Relaxed structures from a DFT study of Zn on Si's site in SiGe (F-43m)

They can include metastable forms and reference structures, such as a clean host or a free molecule. Learned potentials proposed many of the starting structures, and made any amorphous part.

A periodic cell (Ge128Si127Zn, net moment 2 μB), relaxed in HSE06:
256
Lattice="-11.1025 11.1025 11.1025 11.1025 -11.1025 11.1025 11.1025 11.1025 -11.1025" pbc="T T T"
Si 9.714 9.714 -9.715
Ge 8.33 8.324 -8.326
Ge 11.102 11.101 -8.327
Si 6.94 9.714 -6.94
Ge 5.552 8.326 -5.552
Ge 11.103 8.325 -5.551
Ge 8.327 11.101 -5.552
Ge 5.55 13.878 -5.551
Ge 13.881 5.575 -5.528
Si 4.162 4.163 -4.164
Si 15.272 4.17 -4.159
Si 6.939 6.939 -4.164
Si 4.161 9.715 -4.163
Si 9.715 9.715 -4.164
Si 6.94 12.493 -4.165
Si 4.162 15.266 -4.162
Si 12.493 6.954 -4.148
Ge 2.775 2.775 -2.776
Ge 8.33 2.777 -2.779
Ge 13.88 2.778 -2.778
Ge 5.552 5.55 -2.776
Ge 11.103 5.552 -2.778
Ge 8.326 8.327 -2.776
Ge 5.552 11.102 -2.777
Ge 2.773 13.876 -2.774
Ge 8.323 13.88 -2.772
Ge 5.549 16.652 -2.772
Ge 2.776 19.426 -2.772
Si 4.162 1.389 -1.387
Si 9.714 1.388 -1.389
Si 15.265 1.388 -1.389
Si 1.388 4.163 -1.388
Si 6.94 4.163 -1.389
Si 12.49 4.163 -1.389
Si 4.161 6.94 -1.387
Si 9.715 6.939 -1.388
Si 6.937 9.718 -1.385
Si 4.156 12.491 -1.378
Si 1.388 15.26 -1.379
Si 6.932 15.263 -1.381
Si 4.159 18.035 -1.381
Ge 2.769 11.052 -0.051
Ge 2.775 -0.002 0
Ge 8.327 0.001 0
Ge 13.878 0 -0.002
Ge 19.43 0 0
Ge 0.003 2.776 0.004
Ge 5.552 2.775 -0.001
Ge 11.102 2.776 -0.002
Ge 16.653 2.774 -0.001
Ge 2.775 5.55 0.001
Ge 8.328 5.551 -0.002
Ge 13.876 5.551 -0.001
Ge 5.552 8.326 0
Ge 11.102 8.328 0.001
Ge 8.325 11.106 0.003
Ge 5.536 13.884 0.017
Ge 2.781 16.64 0.017
Ge 0.003 19.428 0.003
Si 4.163 -1.389 1.388
Si 9.721 -1.381 1.387
Si 15.265 -1.387 1.388
Si 1.388 1.387 1.389
Si 6.939 1.387 1.387
Si 12.491 1.389 1.387
Si 18.041 1.387 1.387
Si -1.388 4.163 1.389
Si 4.163 4.163 1.387
Si 9.715 4.163 1.388
Si 15.261 4.159 1.386
Si 1.386 6.94 1.386
Si 6.94 6.938 1.391
Si 12.489 6.939 1.387
Si 4.156 9.724 1.388
Si 9.713 9.715 1.388
Zn 1.423 12.525 1.423
Si 6.935 12.493 1.39
Si -1.379 15.26 1.388
Si 4.18 15.283 1.431
Si 1.39 18.038 1.39
Ge 2.777 -2.778 2.778
Ge 8.337 -2.765 2.775
Ge 13.878 -2.776 2.774
Ge 5.55 0 2.774
Ge 11.106 0.004 2.775
Ge 16.654 -0.001 2.775
Ge -2.776 2.775 2.776
Ge 2.774 2.776 2.774
Ge 8.326 2.776 2.774
Ge 13.876 2.774 2.776
Ge 16.644 5.542 2.776
Ge 0 5.55 2.776
Ge 5.55 5.552 2.776
Ge 11.101 5.552 2.775
Ge 2.773 8.329 2.773
Ge 8.323 8.331 2.777
Ge -0.05 11.052 2.77
Ge 5.536 11.12 2.781
Ge 11.1 11.103 2.776
Ge -2.774 13.876 2.773
Ge 2.792 13.896 2.793
Ge 0.017 16.64 2.782
Si 4.17 -4.158 4.17
Si 9.716 -4.162 4.161
Si 15.265 -4.164 4.163
Si 1.387 -1.389 4.163
Si 6.94 -1.386 4.161
Si 12.491 -1.387 4.163
Si -1.388 1.389 4.163
Si 4.158 1.386 4.158
Si 9.715 1.389 4.163
Si 15.266 1.388 4.163
Si -4.164 4.163 4.163
Si 1.387 4.163 4.164
Si 6.938 4.163 4.163
Si 12.489 4.164 4.163
Si -1.388 6.94 4.161
Si 4.162 6.94 4.163
Si 9.713 6.941 4.163
Si -4.163 9.715 4.161
Si 1.387 9.724 4.157
Si 6.932 9.721 4.16
Si -1.379 12.491 4.157
Si 4.179 12.534 4.18
Si -4.162 15.266 4.163
Si 1.431 15.283 4.181
Si -1.382 18.035 4.16
Ge 11.102 -2.777 5.547
Ge 8.325 0 5.547
Ge 5.542 2.776 5.542
Ge 5.549 8.331 5.549
Ge 2.781 11.119 5.537
Ge 0.017 13.884 5.537
Ge -2.772 16.652 5.549
Ge 8.332 -5.549 5.554
Ge 5.553 -2.77 5.554
Ge 2.773 0 5.551
Ge 13.878 0.001 5.55
Ge -0.001 2.775 5.552
Ge 11.103 2.776 5.55
Ge -2.777 5.55 5.552
Ge 2.775 5.552 5.551
Ge 8.326 5.553 5.55
Ge 13.878 5.551 5.552
Ge -5.553 8.326 5.552
Ge -0.001 8.325 5.553
Ge 11.1 8.328 5.551
Ge -2.777 11.102 5.553
Ge 8.324 11.104 5.552
Ge -5.551 13.878 5.551
Ge 5.574 13.882 5.574
Si 9.716 -6.941 6.94
Si 6.939 -4.163 6.94
Si 12.486 -4.177 6.925
Si 4.161 -1.386 6.94
Si 9.711 -1.391 6.933
Si 1.387 1.387 6.939
Si 6.925 1.384 6.925
Si 12.488 1.386 6.94
Si -1.389 4.163 6.94
Si 4.163 4.163 6.939
Si 9.715 4.162 6.94
Si -4.164 6.939 6.94
Si 1.39 6.937 6.941
Si 6.939 6.94 6.939
Si 12.493 6.941 6.937
Si -6.94 9.714 6.94
Si -1.385 9.718 6.938
Si 4.159 9.721 6.933
Si 9.714 9.715 6.939
Si -4.165 12.493 6.941
Si 1.39 12.493 6.936
Si -1.382 15.263 6.933
Si 6.954 12.493 6.954
Ge 8.337 -8.327 8.337
Ge 11.102 -5.555 8.325
Ge 5.553 -5.549 8.332
Ge 2.775 -2.765 8.338
Ge 8.325 -2.777 8.326
Ge 13.877 -2.797 8.305
Ge -0.001 0.001 8.328
Ge 5.547 0 8.325
Ge 11.096 -0.006 8.318
Ge 2.774 2.776 8.327
Ge 8.305 2.775 8.305
Ge -0.002 5.551 8.328
Ge 5.55 5.552 8.326
Ge 11.102 5.553 8.326
Ge -2.776 8.327 8.327
Ge 2.776 8.331 8.324
Ge 8.326 8.327 8.327
Ge -5.552 11.101 8.328
Ge 0.003 11.106 8.325
Ge 5.551 11.104 8.324
Si 9.721 -9.715 9.721
Si 6.94 -6.941 9.716
Si 4.161 -4.162 9.716
Si 9.711 -4.17 9.711
Si 1.386 -1.381 9.721
Si 6.932 -1.391 9.711
Si 12.485 -1.412 9.69
Si -1.389 1.388 9.715
Si 4.163 1.389 9.715
Si 9.691 1.383 9.691
Si 1.388 4.163 9.715
Si 6.94 4.161 9.715
Si -1.388 6.939 9.715
Si 4.163 6.94 9.714
Si 9.717 6.938 9.718
Si -9.715 9.714 9.715
Si -4.164 9.715 9.715
Si 1.387 9.715 9.714
Si 6.938 9.715 9.715
Ge 8.325 -5.555 11.103
Ge 5.547 -2.777 11.103
Ge 11.096 -2.784 11.096
Ge 2.775 0.004 11.106
Ge 8.318 -0.006 11.096
Ge -0.003 2.776 11.103
Ge 5.55 2.776 11.103
Ge 11.052 2.77 11.052
Ge -2.779 5.552 11.104
Ge 2.775 5.552 11.102
Ge 8.325 5.553 11.102
Ge -5.551 8.325 11.104
Ge 0 8.328 11.102
Ge 5.55 8.328 11.101
Si 6.925 -4.177 12.487
Si 4.163 -1.387 12.491
Si 9.691 -1.412 12.485
Si 1.387 1.389 12.491
Si 6.94 1.386 12.489
Si -1.39 4.163 12.49
Si 4.163 4.164 12.49
Si 1.387 6.939 12.49
Si 6.937 6.941 12.493
Si -4.149 6.954 12.493
Ge 2.774 -2.776 13.878
Ge 8.305 -2.797 13.878
Ge 5.55 0.001 13.878
Ge -2.779 2.778 13.88
Ge 2.776 2.774 13.877
Ge -5.529 5.574 13.882
Ge -0.001 5.551 13.876
Ge 5.551 5.551 13.878
Si 4.163 -4.164 15.265
Si 1.388 -1.387 15.265
Si -1.39 1.388 15.266
Si 4.163 1.387 15.267
Si -4.159 4.17 15.272
Si 1.385 4.158 15.261
Ge 2.776 5.542 16.645
Ge 2.775 -0.001 16.655
Ge -0.001 2.774 16.653
Si 1.387 1.387 18.041
Ge 0 0 19.43

A periodic cell (Ge128Si127Zn, charge -1, net moment 1 μB), relaxed in HSE06:
256
Lattice="-11.1025 11.1025 11.1025 11.1025 -11.1025 11.1025 11.1025 11.1025 -11.1025" pbc="T T T"
Ge 8.328 8.326 -8.326
Si 6.94 9.714 -6.941
Ge 8.338 11.103 -5.562
Ge 5.553 13.877 -5.552
Ge 13.874 5.573 -5.529
Ge 11.103 8.327 -5.549
Si 15.268 4.167 -4.164
Si 6.94 6.937 -4.165
Si 4.167 9.71 -4.163
Si 9.715 9.715 -4.165
Si 6.954 12.488 -4.179
Si 4.162 15.263 -4.162
Si 12.492 6.955 -4.148
Ge 2.773 2.777 -2.775
Ge 8.327 2.776 -2.778
Ge 5.551 5.55 -2.776
Ge 11.101 5.55 -2.778
Ge 8.328 8.326 -2.776
Ge 5.573 11.106 -2.797
Ge 2.789 13.866 -2.77
Ge 8.324 13.879 -2.775
Ge 5.55 16.652 -2.773
Si 4.155 1.389 -1.381
Si 1.388 4.167 -1.387
Si 6.94 4.162 -1.389
Si 12.49 4.162 -1.391
Si 4.165 6.94 -1.392
Si 9.715 6.937 -1.389
Si 1.42 9.697 -1.402
Si 6.938 9.712 -1.392
Si 4.181 12.457 -1.402
Si 9.71 12.489 -1.387
Si 1.402 15.262 -1.383
Si 6.931 15.259 -1.381
Si 4.162 18.04 -1.384
Ge 2.771 -0.001 0.003
Ge 8.327 0.002 -0.001
Ge 19.428 0 -0.002
Ge 0.001 2.779 0.002
Ge 5.55 2.778 0.001
Ge 11.103 2.774 -0.003
Ge 16.652 2.775 -0.002
Ge 8.329 5.548 0
Ge 2.774 5.558 0.001
Ge 13.875 5.55 -0.001
Ge 0.001 8.345 0.002
Ge 5.552 8.326 0.003
Ge 11.099 8.328 0.001
Ge 2.759 11.118 -0.046
Ge 8.32 11.103 0.001
Ge 5.532 13.876 0.002
Ge 2.789 16.648 0.012
Ge 0.002 19.427 0.003
Si 4.146 9.732 1.347
Si 4.162 -1.39 1.389
Si 9.721 -1.381 1.387
Si 15.264 -1.386 1.388
Si 1.388 1.389 1.388
Si 6.938 1.389 1.387
Si 12.49 1.387 1.387
Si 18.04 1.388 1.387
Si -1.388 4.167 1.389
Si 4.162 4.168 1.387
Si 9.716 4.161 1.387
Si 15.258 4.156 1.387
Si 1.385 6.949 1.386
Si 6.941 6.936 1.384
Si 12.489 6.939 1.387
Si -1.403 9.697 1.421
Si 9.71 9.715 1.387
Zn 1.426 12.45 1.427
Si 6.928 12.492 1.386
Si -1.384 15.261 1.403
Si 4.18 15.28 1.422
Si 1.389 18.036 1.39
Ge 2.777 -2.779 2.778
Ge 8.337 -2.765 2.775
Ge 13.877 -2.776 2.775
Ge 0.003 -0.001 2.772
Ge 5.55 0 2.775
Ge 11.105 0.003 2.776
Ge 16.653 0.001 2.775
Ge -2.775 2.777 2.774
Ge 2.775 2.779 2.775
Ge 8.325 2.777 2.776
Ge 13.874 2.772 2.776
Ge 16.642 5.54 2.775
Ge 0 5.558 2.775
Ge 5.546 5.559 2.776
Ge 11.1 5.552 2.776
Ge 8.318 8.331 2.776
Ge 2.763 8.358 2.764
Ge -0.046 11.118 2.76
Ge 5.52 11.114 2.764
Ge 11.098 11.103 2.776
Ge -2.771 13.866 2.789
Ge 2.759 13.923 2.76
Ge 8.32 13.877 2.775
Ge 0.011 16.648 2.789
Si 1.347 9.732 4.147
Si 4.146 12.531 4.147
Si 4.167 -4.164 4.168
Si 9.715 -4.162 4.163
Si 1.388 -1.39 4.163
Si 6.94 -1.386 4.164
Si 12.49 -1.387 4.165
Si -1.382 1.389 4.156
Si 4.161 1.388 4.162
Si 9.714 1.39 4.164
Si 15.265 1.387 4.165
Si 1.386 4.168 4.163
Si 6.936 4.167 4.163
Si 12.488 4.164 4.164
Si 18.039 4.162 4.163
Si -1.392 6.94 4.166
Si 9.71 6.942 4.163
Si 15.263 6.937 4.164
Si 4.151 6.956 4.152
Si -4.164 9.71 4.168
Si 6.921 9.727 4.152
Si -1.403 12.457 4.181
Si 9.71 12.491 4.163
Si -4.162 15.263 4.163
Si 1.421 15.28 4.181
Si -1.385 18.04 4.162
Ge 16.654 -2.777 5.549
Ge 5.548 2.778 5.549
Ge 2.775 5.559 5.547
Ge 5.544 8.333 5.545
Ge 11.1 8.329 5.549
Ge 2.763 11.114 5.521
Ge 8.318 11.102 5.547
Ge 0.001 13.876 5.533
Ge 8.328 -5.551 5.552
Ge 5.552 -2.773 5.553
Ge 11.103 -2.778 5.551
Ge 2.774 0 5.551
Ge 8.328 -0.001 5.551
Ge 13.879 -0.002 5.555
Ge 0 2.778 5.55
Ge 11.105 2.773 5.554
Ge -2.777 5.55 5.552
Ge 13.878 5.549 5.552
Ge 8.326 5.551 5.554
Ge 0.002 8.326 5.553
Ge -2.798 11.106 5.574
Ge -5.552 13.877 5.554
Ge 5.552 13.875 5.553
Ge -2.774 16.652 5.551
Si 9.715 -6.938 6.941
Si 6.94 -4.162 6.941
Si 12.492 -4.179 6.924
Si 4.163 -1.386 6.941
Si 9.717 -1.387 6.941
Si 1.386 1.389 6.939
Si 6.934 1.385 6.935
Si 12.491 1.386 6.945
Si -1.39 4.162 6.941
Si 4.162 4.167 6.937
Si 9.718 4.159 6.944
Si -4.166 6.937 6.941
Si 1.383 6.936 6.942
Si 6.935 6.942 6.936
Si 12.492 6.942 6.936
Si -6.942 9.714 6.941
Si -1.392 9.712 6.939
Si 4.151 9.727 6.922
Si 9.71 9.715 6.937
Si 1.385 12.492 6.929
Si 6.942 12.494 6.943
Si -1.382 15.259 6.931
Si -4.18 12.488 6.955
Ge 8.329 -8.327 8.33
Ge 5.551 -5.551 8.329
Ge 11.101 -5.549 8.328
Ge 2.774 -2.765 8.338
Ge 8.328 -2.775 8.329
Ge 13.874 -2.798 8.305
Ge -0.002 0.002 8.328
Ge 5.551 -0.001 8.329
Ge 11.114 -0.014 8.332
Ge 2.775 2.777 8.326
Ge 8.324 2.769 8.325
Ge -0.001 5.548 8.33
Ge 5.553 5.551 8.327
Ge 11.108 5.553 8.325
Ge -8.327 8.326 8.329
Ge -2.777 8.326 8.329
Ge 2.775 8.331 8.319
Ge 8.326 8.324 8.327
Ge -5.563 11.103 8.338
Ge 0 11.103 8.321
Ge 5.546 11.102 8.319
Ge 11.1 11.102 8.326
Ge 2.774 13.877 8.321
Si 9.716 -9.714 9.717
Si 6.941 -6.938 9.716
Si 4.162 -4.162 9.716
Si 9.721 -4.156 9.721
Si 1.386 -1.381 9.722
Si 6.94 -1.387 9.718
Si 4.163 1.39 9.715
Si 9.718 1.373 9.718
Si 1.386 4.161 9.717
Si 6.943 4.159 9.719
Si -1.39 6.937 9.716
Si 4.162 6.942 9.711
Si 9.718 6.934 9.719
Si -4.166 9.715 9.716
Si 1.386 9.715 9.711
Si 6.936 9.715 9.711
Si 12.488 9.714 9.715
Si -1.388 12.489 9.711
Si 4.162 12.491 9.711
Ge 8.327 -5.549 11.102
Ge 5.55 -2.778 11.104
Ge 2.776 0.003 11.106
Ge 8.331 -0.014 11.114
Ge -0.004 2.774 11.104
Ge 5.553 2.773 11.106
Ge 11.065 2.812 11.065
Ge -2.779 5.55 11.102
Ge 2.775 5.552 11.101
Ge 8.325 5.553 11.109
Ge -5.55 8.327 11.104
Ge 0 8.328 11.1
Ge 5.548 8.329 11.101
Ge 2.775 11.103 11.099
Si 6.923 -4.179 12.493
Si 4.164 -1.387 12.491
Si 1.386 1.387 12.491
Si 6.944 1.386 12.492
Si -1.392 4.162 12.491
Si 4.163 4.164 12.488
Si 1.386 6.939 12.489
Si 6.935 6.942 12.493
Si -4.148 6.955 12.493
Si 9.714 9.714 12.488
Ge 2.775 -2.776 13.878
Ge 8.305 -2.798 13.875
Ge 5.554 -0.002 13.88
Ge 2.776 2.772 13.875
Ge 5.551 5.549 13.879
Ge -5.53 5.573 13.875
Ge -0.002 5.55 13.876
Si 1.387 -1.386 15.264
Si 4.164 1.387 15.265
Si -4.165 4.167 15.269
Si 1.386 4.156 15.259
Si 4.163 6.937 15.264
Ge 2.774 5.54 16.643
Ge 5.548 -2.777 16.655
Ge 2.775 0.001 16.654
Ge -0.003 2.775 16.653
Si 1.386 1.388 18.041
Si 4.162 4.162 18.04

A periodic cell (Ge128Si127Zn, charge -2), relaxed in HSE06:
256
Lattice="-11.1025 11.1025 11.1025 11.1025 -11.1025 11.1025 11.1025 11.1025 -11.1025" pbc="T T T"
Si 6.942 9.712 -6.941
Si 12.492 9.71 -6.94
Si 6.935 15.264 -6.936
Ge 5.551 8.326 -5.551
Ge 11.102 8.322 -5.553
Ge 8.335 11.103 -5.56
Ge 13.868 5.563 -5.539
Ge 5.549 13.878 -5.546
Si 15.269 4.166 -4.167
Si 6.942 6.935 -4.167
Si 12.495 6.95 -4.152
Si 4.166 9.711 -4.159
Si 9.716 9.712 -4.167
Si 6.95 12.485 -4.175
Si 4.153 15.256 -4.151
Ge 2.775 2.777 -2.775
Ge 11.102 5.549 -2.781
Ge 5.551 5.551 -2.776
Ge 8.326 8.326 -2.776
Ge 5.563 11.111 -2.788
Ge 11.1 11.103 -2.775
Ge 8.321 13.878 -2.774
Ge 5.547 16.649 -2.771
Ge 2.775 19.424 -2.774
Ge 2.771 13.874 -2.75
Si 4.156 1.387 -1.381
Si 1.389 4.168 -1.387
Si 6.942 4.161 -1.39
Si 12.492 4.162 -1.393
Si 4.166 6.943 -1.391
Si 9.716 6.935 -1.391
Si 1.426 9.716 -1.386
Si 6.935 9.711 -1.391
Si 4.161 12.451 -1.386
Si 9.709 12.488 -1.387
Si 6.926 15.256 -1.378
Si 4.153 18.029 -1.378
Si 1.385 20.812 -1.386
Ge 2.772 -0.003 0.003
Ge 8.327 0 -0.002
Ge 13.874 0.003 -0.003
Ge 19.429 -0.002 0.001
Ge 0.002 2.778 0.003
Ge 5.55 2.777 0.001
Ge 11.105 2.772 -0.003
Ge 16.653 2.775 -0.002
Ge 8.335 5.542 0.001
Ge 2.774 5.56 0.001
Ge 13.877 5.55 -0.002
Ge 5.563 8.315 0.009
Ge 11.1 8.327 0.001
Ge 0.003 8.352 0.004
Ge 2.769 11.109 0.006
Ge 8.317 11.103 0.001
Ge 0.006 13.871 0.007
Ge 5.525 13.874 0.004
Ge 2.771 16.628 0.004
Ge 0 19.42 0.001
Si 4.161 9.716 1.349
Si 9.72 -1.382 1.388
Si 15.259 -1.382 1.388
Si 1.387 1.387 1.388
Si 6.938 1.388 1.388
Si 12.49 1.388 1.388
Si 18.041 1.387 1.388
Si -1.387 4.168 1.39
Si 4.162 4.168 1.386
Si 9.72 4.157 1.388
Si 15.259 4.157 1.388
Si 6.95 6.927 1.383
Si 12.49 6.939 1.388
Si 1.387 6.954 1.388
Si -1.387 9.716 1.427
Si 9.709 9.715 1.386
Zn 1.388 12.49 1.388
Si 6.924 12.49 1.388
Si 4.161 15.264 1.427
Si 1.387 18.026 1.388
Si -1.387 20.812 1.386
Ge 8.335 -2.767 2.775
Ge 13.877 -2.775 2.778
Ge 0.002 -0.003 2.773
Ge 5.55 -0.002 2.775
Ge 11.105 0.003 2.779
Ge 16.653 0 2.778
Ge -2.776 2.777 2.775
Ge 2.772 2.778 2.773
Ge 8.327 2.775 2.778
Ge 13.874 2.772 2.779
Ge 16.644 5.542 2.775
Ge 0 5.56 2.775
Ge 5.549 5.556 2.776
Ge 11.102 5.55 2.778
Ge 8.321 8.328 2.776
Ge 2.771 8.353 2.772
Ge 0.006 11.109 2.769
Ge 5.525 11.106 2.772
Ge -2.75 13.874 2.772
Ge 2.769 13.872 2.77
Ge 8.317 13.877 2.775
Ge 0.004 16.627 2.772
Ge -2.774 19.424 2.776
Ge 2.774 19.42 2.775
Si 4.166 -4.168 4.167
Si 9.716 -4.16 4.166
Si 6.942 -1.386 4.166
Si 12.492 -1.387 4.168
Si -1.382 1.387 4.157
Si 4.156 1.388 4.157
Si 9.715 1.389 4.168
Si 15.264 1.386 4.169
Si 1.385 4.168 4.163
Si 6.935 4.166 4.161
Si 12.488 4.162 4.169
Si -1.392 6.943 4.167
Si 9.711 6.942 4.161
Si 15.263 6.935 4.166
Si 4.153 6.951 4.154
Si -4.16 9.711 4.167
Si 1.348 9.716 4.162
Si 6.926 9.724 4.154
Si -1.387 12.451 4.162
Si 4.161 12.529 4.162
Si 9.709 12.492 4.162
Si -4.152 15.256 4.154
Si 1.427 15.264 4.162
Si -1.378 18.029 4.154
Ge 5.542 2.775 5.542
Ge 2.775 5.556 5.55
Ge 5.546 8.331 5.547
Ge 11.102 8.336 5.542
Ge 2.771 11.106 5.525
Ge 8.321 11.102 5.55
Ge -5.547 13.878 5.55
Ge 0.003 13.874 5.526
Ge -2.772 16.649 5.547
Ge 8.326 -5.551 5.552
Ge 5.551 -2.776 5.552
Ge 11.102 -2.774 5.556
Ge 2.775 -0.002 5.551
Ge 8.328 -0.001 5.556
Ge 13.876 0.001 5.56
Ge 0 2.777 5.551
Ge 11.103 2.774 5.56
Ge 13.878 5.549 5.557
Ge -2.776 5.551 5.552
Ge 8.326 5.551 5.551
Ge -5.552 8.326 5.552
Ge 0.009 8.315 5.563
Ge -2.788 11.111 5.564
Ge 5.563 13.869 5.564
Si 9.716 -6.937 6.943
Si 6.942 -4.16 6.943
Si 12.495 -4.175 6.928
Si 4.166 -1.386 6.943
Si 1.387 1.388 6.939
Si 6.927 1.393 6.928
Si -1.391 4.161 6.943
Si 4.161 4.166 6.936
Si 9.711 4.166 6.943
Si -4.168 6.935 6.943
Si 6.934 6.943 6.935
Si 12.485 6.95 6.928
Si -6.942 9.712 6.943
Si -1.392 9.711 6.935
Si 4.153 9.724 6.927
Si 9.711 9.716 6.936
Si 1.387 12.49 6.924
Si -6.937 15.264 6.936
Si -1.378 15.256 6.927
Si 9.724 -1.378 6.952
Si 12.49 1.388 6.954
Si 1.382 6.927 6.951
Si -4.175 12.485 6.951
Si 6.95 12.495 6.951
Ge 8.335 -8.328 8.336
Ge 5.551 -5.551 8.327
Ge 11.102 -5.547 8.329
Ge 2.774 -2.767 8.336
Ge 8.33 -2.772 8.331
Ge 13.868 -2.788 8.315
Ge 5.556 -0.001 8.329
Ge 2.777 2.775 8.328
Ge 8.314 2.766 8.315
Ge 0 5.542 8.336
Ge 5.55 5.551 8.327
Ge 11.111 5.563 8.315
Ge -2.776 8.326 8.327
Ge 2.775 8.328 8.322
Ge 8.326 8.327 8.327
Ge -5.561 11.103 8.336
Ge 0 11.103 8.318
Ge 5.549 11.102 8.322
Ge 11.102 11.1 8.328
Ge -2.774 13.878 8.322
Ge 2.774 13.877 8.318
Ge 11.106 0.004 8.353
Si 9.72 -9.715 9.721
Si 6.942 -6.937 9.717
Si 4.166 -4.16 9.717
Si 9.724 -4.151 9.725
Si 1.387 -1.382 9.721
Si 6.951 -1.378 9.725
Si 4.168 1.389 9.716
Si 9.716 1.427 9.717
Si 1.387 4.157 9.721
Si 6.942 4.167 9.712
Si 12.45 4.161 9.717
Si -1.391 6.935 9.717
Si 4.161 6.942 9.712
Si 9.711 6.935 9.712
Si -4.168 9.712 9.717
Si 1.385 9.716 9.71
Si 6.935 9.716 9.712
Si -1.387 12.488 9.71
Si 4.162 12.492 9.71
Ge 8.328 -5.547 11.102
Ge 5.556 -2.774 11.102
Ge 2.778 0.003 11.106
Ge 8.352 0.004 11.107
Ge -0.004 2.772 11.106
Ge 5.56 2.774 11.104
Ge -2.781 5.549 11.102
Ge 2.777 5.551 11.103
Ge 8.314 5.563 11.112
Ge -5.554 8.322 11.102
Ge 0 8.327 11.101
Ge 5.542 8.336 11.103
Si 6.927 -4.175 12.496
Si 4.168 -1.387 12.492
Si 1.387 1.388 12.491
Si 6.953 1.388 12.49
Si -1.393 4.162 12.492
Si 4.168 4.162 12.489
Si 9.716 4.161 12.451
Si 1.387 6.939 12.491
Si -4.153 6.95 12.496
Si 6.927 6.95 12.486
Si -6.941 9.71 12.492
Ge 2.777 -2.775 13.878
Ge 8.314 -2.788 13.869
Ge -0.004 0.003 13.875
Ge 5.559 0.001 13.877
Ge 2.778 2.772 13.875
Ge 5.556 5.549 13.879
Ge -5.54 5.563 13.869
Ge -0.002 5.55 13.878
Si 1.387 -1.382 15.26
Si 4.168 1.386 15.265
Si -4.168 4.166 15.269
Si 1.388 4.157 15.26
Si 4.166 6.935 15.264
Ge 2.774 5.542 16.645
Ge 2.777 0 16.654
Ge -0.002 2.775 16.654
Si 1.387 1.387 18.042
